Relaxed structures: Cc Cu2SiSe3(010) on P-4m2 HgCdTe2(100) [zincblende (110)]

2 cells of Cu2SiSe3(010) on 3 of HgCdTe2(100), with [101] along [011]; the film is strained by +4.8% and +2.9% in the plane and −2.8% along its normal. The learned potential PET-MAD placed the film on the substrate, for up to three pairs of terminations. DFT then relaxed up to 6 Å on each side of the interface, with the rest of the substrate held and the rest of the film rigid, and the same atoms of each slab alone.

The interface (15 Cd, 32 Cu, 15 Hg, 48 Se, 16 Si and 30 Te atoms), relaxed in r2SCAN+rVV10:
156
Lattice="4.6089 6.5552 0 -9.2178 6.5552 0 0 0 57.6" pbc="T T F"
Te -2.307 4.779 6.675
Te 2.302 4.779 6.675
Te -2.307 11.334 6.675
Hg -4.61 6.106 7.474
Hg -0.001 6.106 7.474
Hg -4.61 12.661 7.474
Cd -2.302 3.359 9.116
Cd 2.307 3.359 9.116
Cd -2.302 9.914 9.116
Te 0.002 1.704 9.218
Te -4.607 8.259 9.218
Te 0.002 8.259 9.218
Hg 0 0 11.498
Te -2.304 4.909 11.498
Te 2.304 4.909 11.498
Hg -4.609 6.555 11.498
Hg 0 6.555 11.498
Te -2.304 11.464 11.498
Te 0 1.646 13.802
Cd -2.304 3.278 13.802
Cd 2.304 3.278 13.802
Te -4.609 8.201 13.802
Te 0 8.201 13.802
Cd -2.304 9.833 13.802
Hg 0 0 16.107
Te -2.304 4.909 16.107
Te 2.304 4.909 16.107
Hg -4.609 6.555 16.107
Hg 0 6.555 16.107
Te -2.304 11.464 16.107
Te 0 1.646 18.411
Cd -2.304 3.278 18.411
Cd 2.304 3.278 18.411
Te -4.609 8.201 18.411
Te 0 8.201 18.411
Cd -2.304 9.833 18.411
Hg 0 0 20.716
Te -2.304 4.909 20.716
Te 2.304 4.909 20.716
Hg -4.609 6.555 20.716
Hg 0 6.555 20.716
Te -2.304 11.464 20.716
Te 0 1.646 23.02
Cd -2.304 3.278 23.02
Cd 2.304 3.278 23.02
Te -4.609 8.201 23.02
Te 0 8.201 23.02
Cd -2.304 9.833 23.02
Te -6.737 5.155 25.117
Hg -4.16 6.537 25.227
Hg -0.208 6.521 25.305
Hg -4.603 13.017 25.284
Te 2.229 4.961 25.357
Te -2.225 4.562 25.519
Cd -6.772 9.347 27.127
Te -4.314 8.19 27.386
Te -0.514 8.377 27.52
Cd -2.65 10.393 27.462
Te 0.114 1.406 27.837
Cd -2.435 2.855 27.95
Se -0.751 4.803 29.581
Si -0.658 7.143 29.872
Se -3.548 11.185 29.874
Si -8.098 6.96 30.131
Se -5.941 7.563 30.105
Se 1.531 7.729 30.239
Cu -5.513 9.885 30.433
Cu -2.61 3.622 30.539
Se -2.171 7.878 31.471
Cu -0.134 3.715 31.663
Cu -2.201 10.272 31.708
Se -4.465 4.499 31.847
Se 0.019 1.305 31.898
Cu -4.394 6.914 31.864
Se 2.283 4.464 31.962
Cu 2.492 6.824 32.187
Cu -1.436 6.934 33.552
Si -3.346 3.825 33.719
Se -1.176 4.53 33.697
Se -5.678 7.896 33.74
Si -5.638 10.384 33.722
Se -3.436 11.052 33.678
Cu -7.986 6.92 33.755
Se 1.104 7.937 33.845
Se -0.007 1.232 35.638
Cu 0 3.667 35.636
Se -4.577 4.642 35.587
Se 2.337 4.642 35.587
Si -4.489 7.116 35.627
Si 2.424 7.116 35.627
Se -2.311 7.787 35.638
Cu -2.305 10.222 35.636
Se -5.69 7.805 37.434
Se 1.223 7.805 37.434
Cu -3.363 3.671 37.474
Cu -7.97 6.952 37.546
Cu -1.057 6.952 37.546
Cu -5.667 10.227 37.474
Se -1.081 4.527 37.589
Se -3.385 11.082 37.589
Se 0.03 1.365 39.433
Si 0.122 3.838 39.395
Se -4.612 4.51 39.383
Se 2.301 4.51 39.383
Cu -4.606 6.943 39.385
Cu 2.307 6.943 39.385
Se -2.274 7.92 39.433
Si -2.182 10.394 39.395
Cu -3.457 3.667 41.314
Se -1.12 4.642 41.265
Si -7.946 7.116 41.305
Si -1.033 7.116 41.305
Se -5.768 7.787 41.316
Se 1.145 7.787 41.316
Cu -5.761 10.222 41.314
Se -3.424 11.197 41.265
Se 0.071 1.25 43.112
Se -2.234 7.805 43.112
Cu 0.094 3.671 43.152
Cu -4.514 6.952 43.224
Cu 2.4 6.952 43.224
Cu -2.21 10.227 43.152
Se -4.537 4.527 43.267
Se 2.376 4.527 43.267
Si -3.334 3.838 45.073
Se -1.156 4.51 45.061
Cu -8.063 6.943 45.063
Cu -1.149 6.943 45.063
Se -5.731 7.92 45.111
Se 1.182 7.92 45.111
Si -5.639 10.394 45.073
Se -3.46 11.066 45.061
Se -4.58 4.659 46.929
Se 2.333 4.659 46.929
Se -0.023 1.246 46.956
Si -4.509 7.129 46.995
Si 2.404 7.129 46.995
Se -2.327 7.801 46.956
Cu -0.045 3.669 47.088
Cu -2.35 10.224 47.088
Se -5.711 7.817 48.781
Se 1.202 7.817 48.781
Cu -3.384 3.702 48.852
Cu -8.062 7.069 48.947
Cu -1.149 7.069 48.947
Cu -5.689 10.257 48.852
Se -1.132 4.624 49.005
Se -3.437 11.179 49.005
Si 0.432 3.496 50.143
Cu -4.048 6.749 50.106
Cu 2.865 6.749 50.106
Si -1.873 10.051 50.143
Se -4.592 4.479 50.81
Se 2.321 4.479 50.81
Se 0.135 1.43 50.938
Se -2.17 7.986 50.938

The strained slab of Cc Cu2SiSe3(010) alone (32 Cu, 48 Se and 16 Si atoms), relaxed in r2SCAN+rVV10:
96
Lattice="4.6089 6.5552 0 -9.2178 6.5552 0 0 0 34.56" pbc="T T F"
Se -1.027 4.706 6.711
Se -3.332 11.26 6.711
Se -5.754 7.771 6.806
Se 1.16 7.771 6.806
Cu -2.927 3.474 7.477
Si -7.631 6.772 7.534
Si -0.717 6.773 7.535
Cu -5.233 10.028 7.477
Se -0.01 1.361 8.625
Se -2.314 7.918 8.625
Cu 0.023 3.791 8.679
Cu -4.55 6.964 8.744
Cu 2.362 6.963 8.744
Cu -2.281 10.347 8.679
Se -4.563 4.545 8.839
Se 2.35 4.544 8.84
Cu -8.107 6.97 10.523
Cu -1.194 6.97 10.523
Si -3.356 3.875 10.637
Si -5.661 10.431 10.637
Se -1.171 4.545 10.663
Se -5.736 7.957 10.688
Se 1.177 7.957 10.688
Se -3.475 11.1 10.663
Se -4.582 4.655 12.512
Se 2.331 4.655 12.512
Se -0.012 1.245 12.563
Cu -0.006 3.679 12.562
Si -4.495 7.129 12.552
Si 2.418 7.129 12.552
Se -2.317 7.8 12.563
Cu -2.31 10.235 12.562
Cu -3.368 3.684 14.399
Se -5.696 7.818 14.36
Se 1.217 7.818 14.36
Cu -5.673 10.24 14.399
Se -1.086 4.54 14.514
Cu -7.976 6.965 14.471
Cu -1.063 6.965 14.471
Se -3.391 11.095 14.514
Si 0.117 3.852 16.32
Se -4.618 4.523 16.308
Se 2.295 4.523 16.308
Cu -4.611 6.956 16.31
Cu 2.302 6.956 16.31
Si -2.188 10.407 16.32
Se 0.024 1.378 16.358
Se -2.28 7.933 16.358
Cu -3.462 3.679 18.24
Se -1.125 4.655 18.19
Si -7.952 7.129 18.23
Si -1.038 7.129 18.23
Se -5.773 7.8 18.241
Se 1.14 7.8 18.241
Cu -5.767 10.235 18.24
Se -3.43 11.21 18.19
Se 0.065 1.262 20.038
Se -2.239 7.818 20.038
Cu 0.088 3.684 20.077
Cu -4.519 6.965 20.149
Cu 2.394 6.965 20.149
Cu -2.216 10.24 20.077
Se -4.543 4.54 20.192
Se 2.37 4.54 20.192
Si -3.34 3.852 21.998
Se -1.161 4.523 21.986
Cu -8.068 6.956 21.988
Cu -1.155 6.956 21.988
Se -5.737 7.933 22.036
Se 1.177 7.933 22.036
Si -5.644 10.407 21.998
Se -3.466 11.079 21.986
Se -0.028 1.259 23.881
Se -4.586 4.672 23.854
Se 2.327 4.672 23.854
Si -4.515 7.142 23.921
Si 2.398 7.142 23.921
Se -2.333 7.814 23.881
Cu -0.051 3.682 24.013
Cu -2.355 10.237 24.013
Se -5.716 7.83 25.706
Se 1.197 7.83 25.706
Cu -3.39 3.715 25.777
Cu -5.694 10.27 25.777
Se -1.138 4.637 25.93
Cu -8.068 7.082 25.872
Cu -1.154 7.082 25.872
Se -3.443 11.192 25.93
Cu -4.054 6.762 27.032
Cu 2.86 6.762 27.032
Si 0.426 3.509 27.068
Si -1.879 10.064 27.068
Se -4.598 4.492 27.735
Se 2.315 4.492 27.735
Se 0.129 1.443 27.863
Se -2.175 7.999 27.863

The interface (15 Cd, 32 Cu, 15 Hg, 48 Se, 16 Si and 30 Te atoms), relaxed in r2SCAN+rVV10:
156
Lattice="4.6089 6.5552 0 -9.2178 6.5552 0 0 0 57.6" pbc="T T F"
Te 0.003 1.511 6.703
Te -4.606 8.066 6.703
Te 0.003 8.066 6.703
Cd -2.301 2.846 7.524
Cd -6.91 9.401 7.524
Cd -2.301 9.401 7.524
Hg 0.003 0.12 9.127
Hg -4.606 6.675 9.127
Hg 0.003 6.675 9.127
Te -6.912 4.975 9.295
Te -2.304 4.975 9.295
Te 2.305 4.975 9.295
Te 0 1.646 11.549
Cd -2.304 3.278 11.549
Cd 2.304 3.278 11.549
Te -4.609 8.201 11.549
Te 0 8.201 11.549
Cd -2.304 9.833 11.549
Hg 0 0 13.853
Te -2.304 4.909 13.853
Te 2.304 4.909 13.853
Hg -4.609 6.555 13.853
Hg 0 6.555 13.853
Te -2.304 11.464 13.853
Te 0 1.646 16.158
Cd -2.304 3.278 16.158
Cd 2.304 3.278 16.158
Te -4.609 8.201 16.158
Te 0 8.201 16.158
Cd -2.304 9.833 16.158
Hg 0 0 18.462
Te -2.304 4.909 18.462
Te 2.304 4.909 18.462
Hg -4.609 6.555 18.462
Hg 0 6.555 18.462
Te -2.304 11.464 18.462
Te 0 1.646 20.767
Cd -2.304 3.278 20.767
Cd 2.304 3.278 20.767
Te -4.609 8.201 20.767
Te 0 8.201 20.767
Cd -2.304 9.833 20.767
Hg 0 0 23.071
Te -2.304 4.909 23.071
Te 2.304 4.909 23.071
Hg -4.609 6.555 23.071
Hg 0 6.555 23.071
Te -2.304 11.464 23.071
Cd -2.204 2.985 25.186
Te -4.634 8.498 25.198
Cd 2.016 3.203 25.281
Te -0.062 8.233 25.31
Te -0.02 1.339 25.545
Cd -2.222 10.036 25.479
Te -2.421 4.981 27.323
Hg -4.512 12.056 27.543
Te 1.999 4.787 27.606
Hg -0.114 6.628 27.602
Te -6.415 5.117 27.672
Hg -4.217 7.624 27.738
Cu -5.495 3.942 29.773
Se -3.122 4.849 29.895
Si -3.124 7.27 29.918
Se -0.892 8.006 29.861
Se -7.701 8.118 29.922
Cu 1.879 3.969 30.038
Se -5.093 11.547 30.322
Si -0.18 0.543 30.975
Se -2.018 1.69 31.628
Cu -1.783 4.071 31.738
Cu -6.471 7.172 31.748
Se 0.502 4.825 31.826
Cu 0.391 7.215 31.759
Se -4.169 7.985 31.805
Se -6.401 4.738 31.869
Cu -3.988 10.33 32.059
Cu -0.76 0.752 33.458
Si -5.174 4.133 33.674
Si 1.692 4.16 33.668
Se -2.987 4.823 33.681
Cu -2.943 7.239 33.718
Se -7.584 8.25 33.733
Se -0.676 8.214 33.725
Se -5.355 11.409 33.768
Se -1.86 1.525 35.603
Cu -1.854 3.959 35.602
Se -6.43 4.935 35.553
Se 0.483 4.935 35.553
Si -6.343 7.408 35.593
Si 0.57 7.408 35.593
Se -4.165 8.08 35.603
Cu -4.158 10.514 35.602
Cu -5.216 3.964 37.439
Cu 1.697 3.964 37.439
Se -7.544 8.097 37.4
Se -0.631 8.097 37.4
Cu -0.606 0.689 37.511
Cu -2.911 7.244 37.511
Se -2.934 4.819 37.554
Se -5.239 11.374 37.554
Se -6.466 4.803 39.348
Se 0.447 4.803 39.348
Se -1.823 1.657 39.399
Si -1.732 4.131 39.36
Cu -6.46 7.235 39.35
Cu 0.454 7.235 39.35
Se -4.128 8.212 39.399
Si -4.036 10.686 39.36
Se -2.973 4.935 41.231
Se -5.278 11.49 41.231
Si -0.582 0.853 41.271
Cu -5.311 3.959 41.28
Cu 1.603 3.959 41.28
Si -2.886 7.408 41.271
Se -7.622 8.08 41.281
Se -0.708 8.08 41.281
Se -1.783 1.542 43.078
Cu -1.76 3.964 43.117
Se -4.087 8.097 43.078
Cu -4.064 10.519 43.117
Se -6.391 4.819 43.232
Se 0.522 4.819 43.232
Cu -6.367 7.244 43.189
Cu 0.546 7.244 43.189
Cu -0.698 0.68 45.028
Si -5.188 4.131 45.038
Si 1.725 4.131 45.038
Se -3.01 4.803 45.026
Cu -3.003 7.235 45.028
Se -5.314 11.358 45.026
Se -7.585 8.212 45.077
Se -0.671 8.212 45.077
Se -1.876 1.538 46.921
Se -6.434 4.951 46.895
Se 0.479 4.951 46.895
Se -4.181 8.093 46.921
Si -6.363 7.421 46.961
Si 0.55 7.421 46.961
Cu -1.899 3.962 47.054
Cu -4.203 10.517 47.054
Se -7.564 8.109 48.747
Se -0.651 8.109 48.747
Cu -5.238 3.994 48.818
Cu 1.675 3.994 48.818
Cu -0.698 0.806 48.913
Cu -3.002 7.361 48.913
Se -2.986 4.916 48.971
Se -5.291 11.471 48.971
Si -1.422 3.788 50.108
Cu -5.902 7.041 50.072
Cu 1.012 7.041 50.072
Si -3.727 10.343 50.108
Se -6.446 4.772 50.775
Se 0.467 4.772 50.775
Se -1.719 1.723 50.904
Se -4.023 8.278 50.904
